Relaxed point defects in InScZr2 (P4/mmm)

Each is one defect in a periodic cell, named by the atoms that it adds and removes. Nearby atoms may have rearranged, and its site needn't be the most stable one. Unless it was free, the lattice is the bulk crystal's, which may come from another functional.

One Sc vacancy (In12Sc11Zr24), relaxed in r2SCAN:
47
Lattice="8.8856 -4.4428 0 -4.4428 0 9.1012 0 -13.3284 0" pbc="T T T"
Sc 6.658 -15.564 0.001
In 0.014 -13.317 0
In 4.438 -13.315 0
Sc 6.67 -11.093 -0.001
In 0.004 -8.897 -0.001
In 8.879 -8.884 0.002
Sc 6.664 -6.664 0
Sc 2.222 -2.24 0.001
Zr 2.221 -13.312 2.241
Zr 0.02 -11.109 2.24
Zr 4.424 -11.11 2.24
Zr 2.221 -8.906 2.238
Zr 4.433 -15.53 2.268
Zr 6.665 -13.334 2.263
Zr 6.642 -8.893 2.276
Zr 0.011 -6.687 2.266
Zr 4.431 -6.684 2.269
Zr 2.225 -4.44 2.277
Zr 6.688 -4.429 2.28
Zr 0.011 -2.194 2.272
Sc 2.223 -11.109 4.53
Sc 6.663 -11.11 4.546
In -0.004 -8.905 4.546
In 4.429 -8.894 4.543
Sc 2.22 -6.665 4.548
Sc 2.222 -15.547 4.556
In 0.005 -13.309 4.555
In 4.442 -13.328 4.55
Sc -2.223 -11.105 4.571
In 0 -4.443 4.551
In 4.456 -4.434 4.558
Sc -2.219 -2.22 4.553
Zr 2.221 -13.323 6.838
Zr 4.452 -11.126 6.833
Zr 2.199 -8.899 6.821
Zr -0.01 -6.692 6.829
Zr 4.455 -6.645 6.832
Zr -2.225 -4.445 6.825
Zr 2.244 -4.435 6.825
Zr -0.011 -2.199 6.835
Zr 4.461 -15.547 6.862
Zr -2.221 -13.31 6.863
Zr -0.019 -11.106 6.862
Zr -2.222 -8.902 6.86
In -0.012 -8.898 9.1
Sc -2.222 -6.645 9.1
In 0.007 -4.445 9.099

One Zr vacancy (In12Sc12Zr23, net moment 3.8 μB), relaxed in r2SCAN:
47
Lattice="8.8856 -4.4428 0 -4.4428 0 9.1012 0 -13.3284 0" pbc="T T T"
In 4.443 -13.336 0.033
Sc 6.655 -11.108 0.004
In 4.416 -8.885 0.019
Sc 2.208 -6.664 0.003
Sc 6.674 -6.658 0.008
In 4.47 -4.436 0.027
Sc 2.222 -2.228 0.002
Sc 6.756 -15.554 0.081
Sc 2.144 -11.101 0.083
Zr 4.447 -15.548 2.276
Zr 2.163 -13.337 2.278
Zr 6.722 -13.32 2.272
Zr 4.438 -11.109 2.274
Zr 2.151 -8.867 2.273
Zr 6.675 -8.876 2.279
Zr 4.443 -6.664 2.275
Zr -0.018 -6.622 2.276
Zr 2.211 -4.452 2.272
Zr 6.735 -4.462 2.277
Zr 0.018 -2.264 2.275
Sc 2.231 -15.549 4.547
In 4.442 -13.321 4.518
Sc -2.144 -11.113 4.468
Sc 2.13 -11.103 4.47
Sc 6.664 -11.101 4.548
In 4.416 -8.893 4.523
Sc 2.211 -6.67 4.542
In 4.47 -4.444 4.532
Sc -2.208 -2.222 4.548
In 0.006 -13.368 4.592
In -0.018 -8.851 4.578
In 0.013 -4.438 4.581
Zr 4.48 -15.543 6.759
Zr -2.213 -13.323 6.832
Zr 2.221 -13.328 6.826
Zr 4.408 -11.09 6.768
Zr -2.23 -8.892 6.82
Zr 2.179 -8.898 6.805
Zr 4.439 -6.689 6.794
Zr -2.221 -4.443 6.826
Zr 2.264 -4.431 6.846
Zr -0.037 -11.114 6.893
Zr 0.004 -6.64 6.858
Zr 0.035 -2.239 6.884
In 4.437 -13.289 9.06
In 4.429 -8.89 9.071
In -4.425 -0.035 9.073

One In vacancy (In11Sc12Zr24), relaxed in r2SCAN:
47
Lattice="8.8856 -4.4428 0 -4.4428 0 9.1012 0 -13.3284 0" pbc="T T T"
In 4.435 -13.343 0.002
Sc 2.207 -11.136 0.002
Sc 6.672 -11.111 0.003
In 0.006 -8.916 0
In 4.444 -8.885 0
In 8.881 -8.855 0
Sc 2.19 -2.194 0.002
Zr 4.445 -15.553 2.273
Zr 2.241 -13.335 2.315
Zr 6.674 -13.341 2.277
Zr 0.008 -11.109 2.301
Zr 4.443 -11.115 2.269
Zr 2.223 -8.889 2.28
Zr 6.661 -8.881 2.278
Zr 0 -6.664 2.258
Zr 4.443 -6.653 2.265
Zr 2.214 -4.433 2.272
Zr 6.646 -4.434 2.307
Zr -0.008 -2.219 2.302
Sc 6.664 -11.108 4.549
In 4.442 -8.884 4.548
Sc 2.215 -6.665 4.544
In -0.004 -4.439 4.547
In 4.441 -4.44 4.547
Sc 2.222 -15.548 4.552
In 0.002 -13.329 4.553
In 4.446 -13.333 4.553
Sc -2.217 -11.104 4.555
Sc 2.23 -11.108 4.557
In 0.002 -8.888 4.551
Sc 6.657 -6.666 4.55
Zr 4.448 -15.546 6.793
Zr -2.209 -13.334 6.808
Zr 2.233 -13.34 6.841
Zr 0.004 -11.114 6.828
Zr 4.443 -11.108 6.832
Zr -2.22 -8.891 6.831
Zr 2.223 -8.878 6.83
Zr -0.003 -6.66 6.824
Zr 4.438 -6.669 6.788
Zr -2.234 -4.432 6.834
Zr 2.202 -4.441 6.792
Zr -0.004 -2.218 6.819
Sc 2.252 -15.578 9.098
Sc -2.228 -6.661 9.1
Sc 2.238 -6.633 9.099
In 0.009 -4.428 9.097
